Relaxed structures from a DFT study of these cases:
- Mg in place of one Co atom in the top plane of the ferromagnetic Co(0001) surface
- Mg in place of one Co atom 1.9 Å below the ferromagnetic Co(0001) surface
- Mg in place of one Co atom 4.0 Å below the ferromagnetic Co(0001) surface

They can include metastable forms, forms that only their symmetry keeps from distorting, and reference structures, such as a clean host or a free molecule. Many lattices were held, and may come from another functional. Learned potentials proposed many of the starting structures, and made any amorphous part.

A slab (53 Co and 1 Mg atoms, net moment 82.3 μB), relaxed in rev-vdW-DF2 with the first 18 atoms held:
54
Lattice="7.4199 0 0 -3.7099 6.4258 0 0 0 23.5" pbc="T T F"
Co 0 1.428 5.5
Co 2.473 1.428 5.5
Co 4.947 1.428 5.5
Co -1.237 3.57 5.5
Co 1.237 3.57 5.5
Co 3.71 3.57 5.5
Co -2.473 5.712 5.5
Co 0 5.712 5.5
Co 2.473 5.712 5.5
Co 1.237 0.714 7.497
Co 3.71 0.714 7.497
Co 6.183 0.714 7.497
Co 0 2.856 7.497
Co 2.473 2.856 7.497
Co 4.947 2.856 7.497
Co -1.237 4.998 7.497
Co 1.237 4.998 7.497
Co 3.71 4.998 7.497
Co 0.003 1.43 9.514
Co 2.473 1.427 9.512
Co 4.943 1.43 9.514
Co -1.237 3.57 9.513
Co 1.235 3.571 9.512
Co 3.711 3.571 9.512
Co -2.473 5.712 9.513
Co 0 5.712 9.513
Co 2.473 5.708 9.514
Co 1.235 0.707 11.499
Co 3.711 0.707 11.499
Co 6.183 0.714 11.476
Co -0.007 2.858 11.499
Co 2.473 2.856 11.479
Co 4.953 2.858 11.499
Co -1.237 4.998 11.479
Co 1.231 5.003 11.499
Co 3.715 5.003 11.499
Co -0.007 1.424 13.487
Co 2.473 1.433 13.494
Co 4.953 1.425 13.487
Co -1.237 3.592 13.535
Co 1.24 3.568 13.494
Co 3.706 3.568 13.494
Co -2.455 5.701 13.535
Co -0.019 5.701 13.535
Co 2.473 5.719 13.487
Co 1.214 0.743 15.433
Co 3.732 0.743 15.433
Co 0.013 2.822 15.433
Co 4.932 2.823 15.433
Co 2.473 2.856 15.437
Co 1.272 5.003 15.433
Co 3.674 5.003 15.433
Co 6.183 0.714 15.455
Mg -1.237 4.998 16.285

A slab (53 Co and 1 Mg atoms, net moment 82.4 μB), relaxed in rev-vdW-DF2 with the first 18 atoms held:
54
Lattice="7.4199 0 0 -3.7099 6.4258 0 0 0 23.5" pbc="T T F"
Co 0 1.428 5.5
Co 2.473 1.428 5.5
Co 4.947 1.428 5.5
Co -1.237 3.57 5.5
Co 1.237 3.57 5.5
Co 3.71 3.57 5.5
Co -2.473 5.712 5.5
Co 0 5.712 5.5
Co 2.473 5.712 5.5
Co 1.237 0.714 7.497
Co 3.71 0.714 7.497
Co 6.183 0.714 7.497
Co 0 2.856 7.497
Co 2.473 2.856 7.497
Co 4.947 2.856 7.497
Co -1.237 4.998 7.497
Co 1.237 4.998 7.497
Co 3.71 4.998 7.497
Co 0 1.428 9.507
Co 2.479 1.431 9.514
Co 4.941 1.431 9.514
Co -1.241 3.573 9.514
Co 1.242 3.573 9.514
Co 3.71 3.57 9.536
Co -2.473 5.706 9.514
Co 0 5.712 9.515
Co 2.473 5.706 9.514
Co 1.258 0.702 11.446
Co 6.161 0.702 11.446
Co 0 2.881 11.446
Co 3.71 0.712 11.5
Co 2.464 2.851 11.518
Co 4.956 2.851 11.518
Co -1.235 4.999 11.5
Co 1.235 4.999 11.5
Co 3.71 5.009 11.518
Mg 0 1.428 13.525
Co 2.523 1.417 13.545
Co 4.897 1.417 13.545
Co -1.252 3.619 13.545
Co 1.252 3.619 13.545
Co 3.71 3.57 13.525
Co -2.439 5.675 13.545
Co 0 5.712 13.548
Co 2.439 5.675 13.545
Co 3.71 0.706 15.52
Co 2.465 2.852 15.467
Co 4.955 2.852 15.467
Co -1.23 5.002 15.52
Co 1.23 5.002 15.52
Co 3.71 5.007 15.467
Co 1.272 0.694 15.583
Co 6.148 0.694 15.583
Co 0 2.897 15.583

A slab (53 Co and 1 Mg atoms, net moment 82.4 μB), relaxed in rev-vdW-DF2 with the first 18 atoms held:
54
Lattice="7.4199 0 0 -3.7099 6.4258 0 0 0 23.5" pbc="T T F"
Co 0 1.428 5.5
Co 2.473 1.428 5.5
Co 4.947 1.428 5.5
Co -1.237 3.57 5.5
Co 1.237 3.57 5.5
Co 3.71 3.57 5.5
Co -2.473 5.712 5.5
Co 0 5.712 5.5
Co 2.473 5.712 5.5
Co 1.237 0.714 7.497
Co 3.71 0.714 7.497
Co 6.183 0.714 7.497
Co 0 2.856 7.497
Co 2.473 2.856 7.497
Co 4.947 2.856 7.497
Co -1.237 4.998 7.497
Co 1.237 4.998 7.497
Co 3.71 4.998 7.497
Co -0.002 1.427 9.519
Co 2.473 1.422 9.537
Co 4.948 1.427 9.519
Co -1.237 3.545 9.465
Co 1.231 3.573 9.537
Co 3.715 3.573 9.537
Co -2.495 5.724 9.465
Co 0.022 5.724 9.465
Co 2.473 5.714 9.519
Co 6.183 0.714 11.514
Co 1.205 0.754 11.516
Co 3.742 0.754 11.516
Co 0.018 2.808 11.516
Co 4.928 2.808 11.516
Co 2.473 2.856 11.515
Mg -1.237 4.998 11.542
Co 1.287 5.006 11.516
Co 3.66 5.006 11.516
Co 2.473 1.415 13.539
Co 1.226 3.576 13.539
Co 3.721 3.576 13.539
Co -0.003 1.426 13.563
Co 4.95 1.426 13.564
Co -1.236 3.541 13.621
Co -2.498 5.726 13.621
Co 0.025 5.726 13.621
Co 2.474 5.715 13.563
Co 1.237 0.722 15.515
Co 3.71 0.722 15.515
Co 6.184 0.714 15.515
Co 0.008 2.852 15.515
Co 2.474 2.856 15.469
Co 4.939 2.852 15.515
Co -1.237 4.998 15.533
Co 1.244 4.993 15.515
Co 3.703 4.993 15.515
